Relaxed point defects in Ga5NO6 (P63mc)

Each is one defect in a periodic cell, named by the atoms that it adds and removes. Nearby atoms may have rearranged, and its site needn't be the most stable one. Unless it was free, the lattice is the bulk crystal's, which may come from another functional.

One interstitial H atom (Ga30HN6O36, charge +1), loosely relaxed in r2SCAN+rVV10:
73
Lattice="0 0 9.6341 8.9697 5.1787 0 0 10.3574 0" pbc="T T T"
Ga 3.077 3.421 1.76
Ga 1.451 6.065 1.797
Ga 4.531 6.106 1.8
Ga 7.437 6.076 1.802
Ga 0.018 8.596 1.803
Ga 6.009 8.597 1.802
Ga 1.569 11.223 1.756
Ga 4.438 11.252 1.797
Ga 7.527 11.27 1.819
N 0.017 0.022 2.338
N 3.001 5.188 2.332
O 1.543 2.599 2.393
O 5.979 5.152 2.443
O 1.552 7.793 2.437
N 5.986 10.374 2.359
O 0.001 5.126 2.485
O 4.48 7.816 2.483
O 7.531 7.8 2.519
O 3.004 10.302 2.456
O 4.571 12.97 2.465
O 7.455 12.991 2.467
Ga 0.18 3.41 3.471
Ga 6.003 3.49 3.594
Ga 2.975 8.627 3.594
Ga 0.01 0.017 4.216
Ga 3.012 5.193 4.21
Ga 5.835 10.446 4.217
O 1.431 4.292 4.725
O 8.958 7.02 4.737
H 7.037 8.367 4.659
O 4.55 4.282 4.757
O 7.409 4.332 4.758
O 2.995 6.984 4.756
O 7.353 9.291 4.81
O 1.55 9.469 4.76
O 4.39 9.466 4.793
O 6.044 12.176 4.788
Ga 0.035 1.792 6.607
Ga 1.452 4.326 6.587
Ga 4.528 4.296 6.617
Ga 7.424 4.329 6.616
Ga 3.006 6.977 6.614
Ga 1.536 9.471 6.619
Ga 4.42 9.502 6.659
Ga 6.007 12.169 6.652
Ga 7.503 9.471 6.769
N 0.004 0.023 7.15
N 2.99 5.198 7.144
O 7.425 7.718 7.241
N 5.968 10.389 7.188
O 8.961 10.462 7.198
O 1.532 2.616 7.268
O 4.44 2.568 7.253
O 5.969 5.242 7.279
O 1.472 7.757 7.285
O 4.543 7.768 7.269
O 2.97 10.445 7.263
O 7.533 12.966 7.291
Ga 2.986 1.754 8.399
Ga 0.01 6.948 8.424
Ga 5.965 6.906 8.424
Ga 2.986 5.204 9.023
Ga 8.963 5.2 9.029
Ga 5.97 10.396 9.069
O 1.558 0.916 9.546
O 3.03 3.406 9.548
O 1.411 6.063 9.573
O 4.528 6.116 9.578
O 7.417 6.112 9.581
O 0.009 8.589 9.582
O 6.014 8.588 9.583
O 4.412 11.277 9.583
O 7.546 11.268 9.593

One interstitial H atom (Ga30HN6O36, charge -1), loosely relaxed in r2SCAN+rVV10:
73
Lattice="0 0 9.6341 8.9697 5.1787 0 0 10.3574 0" pbc="T T T"
O 7.407 6.062 0.012
O 8.956 13.743 0.013
Ga 1.554 0.9 1.841
Ga 2.994 3.394 1.815
Ga 1.46 6.058 1.801
Ga 4.544 6.06 1.838
Ga 5.968 8.602 1.794
Ga 4.433 11.264 1.813
Ga 7.515 11.269 1.833
Ga 7.467 6.097 1.882
Ga 0.035 8.606 1.882
O 7.559 7.877 2.345
N 0.033 0.025 2.435
O 4.56 2.639 2.443
N 2.996 5.168 2.365
O 1.618 7.795 2.364
N 5.969 10.375 2.362
O 1.465 2.623 2.512
O 0.003 5.169 2.491
O 6.003 5.161 2.511
O 4.469 7.787 2.487
O 3.003 10.325 2.514
O 7.459 12.984 2.503
Ga 6.041 3.493 3.645
Ga 2.995 8.566 3.632
Ga 8.903 8.679 3.629
Ga 2.99 5.115 4.246
Ga 5.923 10.397 4.243
Ga 0.174 0.111 4.332
O 8.495 7.135 4.733
O 1.47 9.014 4.748
O 4.56 4.249 4.786
O 1.423 4.253 4.804
O 7.492 4.328 4.778
O 3.087 6.89 4.782
O 4.4 9.461 4.801
O 7.51 9.601 4.781
O 5.955 12.19 4.784
H 1.422 0.86 5.226
Ga 0.029 1.747 6.526
Ga 4.529 4.281 6.641
Ga 7.44 4.301 6.621
Ga 2.977 6.955 6.633
Ga 7.507 9.438 6.629
Ga 1.518 9.478 6.556
Ga 5.984 12.137 6.638
Ga 1.427 4.293 6.672
Ga 4.428 9.456 6.667
N 2.987 5.171 7.182
N 5.974 10.356 7.177
N 8.961 15.53 7.216
O 1.511 2.567 7.304
O 5.976 5.215 7.301
O 4.538 7.722 7.283
O 7.476 7.737 7.333
O 1.476 7.761 7.339
O 2.97 10.382 7.297
O 8.945 10.423 7.285
O 4.435 12.912 7.297
O 7.51 12.93 7.299
Ga 2.961 1.71 8.42
Ga 0.006 6.93 8.436
Ga 6.011 6.9 8.435
Ga 3.003 5.174 9.056
Ga 8.96 5.176 9.074
Ga 5.98 10.373 9.05
O 2.983 3.375 9.592
O 1.424 6.034 9.584
O 4.549 6.071 9.612
O 5.937 8.577 9.577
O 1.555 11.252 9.621
O 4.411 11.252 9.59
O 7.529 11.265 9.608

One interstitial H atom (Ga30HN6O36, charge +1), loosely relaxed in HSE06:
73
Lattice="0 0 9.6341 8.9697 5.1787 0 0 10.3574 0" pbc="T T T"
Ga 3.076 3.424 1.759
Ga 1.465 6.07 1.786
Ga 4.537 6.097 1.788
Ga 7.448 6.085 1.797
Ga 0.01 8.597 1.794
Ga 6.006 8.6 1.809
Ga 1.572 11.212 1.764
Ga 4.451 11.255 1.794
Ga 7.535 11.256 1.831
N 0.018 0.019 2.338
N 3.007 5.189 2.33
O 1.553 2.589 2.392
O 5.991 5.164 2.434
O 1.538 7.792 2.432
O 3.015 10.31 2.448
N 5.989 10.374 2.376
O 0.021 5.119 2.462
O 4.483 7.805 2.467
O 7.54 7.809 2.494
O 4.566 12.972 2.453
O 7.466 12.976 2.468
Ga 0.206 3.401 3.459
Ga 6.005 3.496 3.59
Ga 2.973 8.627 3.594
Ga 0.008 0.016 4.211
Ga 3.015 5.197 4.203
Ga 5.819 10.459 4.229
O 1.442 4.291 4.723
O 8.959 7.013 4.734
H 7.03 8.406 4.692
O 4.549 4.295 4.754
O 7.422 4.318 4.758
O 2.99 6.979 4.753
O 7.335 9.317 4.838
O 1.544 9.476 4.757
O 4.386 9.476 4.807
O 6.01 12.177 4.807
Ga 0.024 1.791 6.599
Ga 1.454 4.314 6.582
Ga 4.524 4.304 6.608
Ga 7.428 4.317 6.61
Ga 2.998 6.976 6.604
Ga 1.53 9.481 6.61
Ga 4.423 9.495 6.671
Ga 5.991 12.165 6.668
Ga 7.499 9.48 6.795
N 2.986 5.198 7.14
N 8.968 5.202 7.149
O 1.528 2.603 7.245
O 0.002 5.254 7.218
N 5.962 10.389 7.211
O 4.441 2.586 7.259
O 5.973 5.233 7.26
O 7.439 7.732 7.254
O 1.466 7.763 7.258
O 4.527 7.762 7.266
O 2.969 10.427 7.27
O 7.523 12.958 7.28
Ga 2.983 1.752 8.4
Ga 5.965 6.899 8.424
Ga 0.011 6.954 8.425
Ga 2.985 5.203 9.015
Ga 8.964 5.204 9.024
Ga 5.97 10.393 9.087
O 1.551 0.914 9.559
O 3.012 3.412 9.555
O 1.429 6.078 9.571
O 4.531 6.099 9.572
O 7.424 6.107 9.583
O 0.007 8.597 9.578
O 6.004 8.591 9.596
O 4.419 11.279 9.591
O 7.543 11.26 9.608

One interstitial H atom (Ga30HN6O36, atomic moments summing to 0.7 μB), loosely relaxed in HSE06:
73
Lattice="0 0 9.6341 8.9697 5.1787 0 0 10.3574 0" pbc="T T T"
Ga 3.074 3.424 1.76
Ga 1.458 6.073 1.788
Ga 4.539 6.101 1.791
Ga 7.44 6.084 1.798
Ga 0.01 8.594 1.796
Ga 6.005 8.595 1.806
Ga 1.571 11.217 1.763
Ga 4.447 11.256 1.791
Ga 7.535 11.26 1.826
N 0.015 0.02 2.335
N 3.005 5.192 2.33
O 1.547 2.593 2.394
O 5.988 5.157 2.437
O 1.541 7.795 2.437
O 3.012 10.309 2.447
N 5.988 10.373 2.368
O 0.017 5.121 2.469
O 4.477 7.809 2.471
O 7.537 7.806 2.503
O 4.565 12.972 2.456
O 7.459 12.98 2.467
Ga 0.2 3.404 3.47
Ga 6.004 3.494 3.595
Ga 2.974 8.628 3.596
Ga 0.01 0.017 4.21
Ga 3.017 5.198 4.205
Ga 5.826 10.456 4.222
O 1.448 4.292 4.725
O 8.964 7.01 4.738
H 7.041 8.399 4.676
O 4.55 4.294 4.757
O 7.422 4.324 4.758
O 2.993 6.98 4.756
O 7.345 9.311 4.826
O 1.546 9.475 4.759
O 4.389 9.478 4.8
O 6.018 12.175 4.801
Ga 0.025 1.795 6.602
Ga 1.452 4.314 6.583
Ga 4.527 4.302 6.61
Ga 7.425 4.32 6.61
Ga 2.998 6.978 6.608
Ga 1.534 9.479 6.612
Ga 4.423 9.496 6.663
Ga 5.994 12.167 6.661
Ga 7.505 9.477 6.785
N 0 0.024 7.148
N 2.986 5.198 7.141
O 0.001 5.262 7.218
N 5.966 10.388 7.202
O 1.531 2.605 7.254
O 4.44 2.582 7.257
O 5.972 5.237 7.266
O 7.435 7.73 7.256
O 1.466 7.763 7.266
O 4.531 7.764 7.266
O 2.972 10.431 7.268
O 7.524 12.96 7.282
Ga 2.985 1.751 8.403
Ga 5.965 6.902 8.429
Ga 0.009 6.951 8.427
Ga 2.984 5.202 9.017
Ga 8.962 5.201 9.024
Ga 5.969 10.391 9.081
O 1.55 0.912 9.558
O 3.015 3.412 9.555
O 1.426 6.073 9.571
O 4.527 6.101 9.575
O 7.422 6.103 9.583
O 0.006 8.595 9.58
O 6.002 8.59 9.593
O 4.417 11.276 9.587
O 7.538 11.262 9.604

One interstitial H atom (Ga30HN6O36, charge -1), loosely relaxed in HSE06:
73
Lattice="0 0 9.6341 8.9697 5.1787 0 0 10.3574 0" pbc="T T T"
O 7.418 6.07 0.011
O 8.965 13.752 0.009
Ga 1.55 0.9 1.824
Ga 2.993 3.389 1.818
Ga 1.455 6.039 1.807
Ga 4.539 6.05 1.83
Ga 5.951 8.603 1.804
Ga 4.427 11.261 1.817
Ga 7.507 11.267 1.831
Ga 7.464 6.089 1.879
Ga 0.031 8.606 1.877
N 0.034 0.023 2.434
N 2.997 5.161 2.37
O 1.572 7.76 2.401
O 7.503 7.847 2.395
N 5.964 10.377 2.368
O 1.457 2.62 2.471
O 4.537 2.623 2.458
O 5.998 5.149 2.485
O 4.449 7.776 2.466
O 2.994 10.314 2.471
O 8.958 10.329 2.468
O 7.456 12.982 2.484
Ga 2.989 8.55 3.638
Ga 8.893 8.677 3.637
Ga 6.049 3.495 3.651
Ga 3.004 5.116 4.247
Ga 5.931 10.407 4.245
Ga 0.195 0.117 4.329
O 1.433 4.279 4.797
O 4.565 4.253 4.801
O 3.091 6.875 4.796
O 8.545 7.173 4.751
O 1.517 9.014 4.758
O 4.417 9.469 4.793
O 7.5 9.61 4.795
O 5.965 12.19 4.8
O 7.504 14.688 4.774
H 1.424 0.839 5.216
Ga 0.014 1.757 6.542
Ga 7.448 4.304 6.611
Ga 2.976 6.951 6.637
Ga 1.523 9.477 6.556
Ga 7.505 9.454 6.636
Ga 1.436 4.297 6.654
Ga 4.533 4.29 6.653
Ga 4.434 9.46 6.651
Ga 5.986 12.139 6.652
N 2.989 5.171 7.194
N 8.966 5.177 7.21
N 5.972 10.361 7.192
O 1.51 2.573 7.286
O 4.446 2.566 7.294
O 5.987 5.214 7.293
O 4.518 7.737 7.287
O 7.46 7.75 7.323
O 1.47 7.757 7.324
O 2.977 10.38 7.285
O 8.955 10.405 7.29
O 7.51 12.939 7.293
Ga 2.964 1.714 8.417
Ga 0.013 6.927 8.436
Ga 6.01 6.908 8.432
Ga 2.999 5.172 9.063
Ga 8.96 5.179 9.067
Ga 5.975 10.373 9.061
O 1.546 0.901 9.606
O 2.991 3.383 9.599
O 1.435 6.039 9.595
O 4.544 6.065 9.611
O 5.946 8.584 9.592
O 4.422 11.261 9.598
O 7.521 11.266 9.612
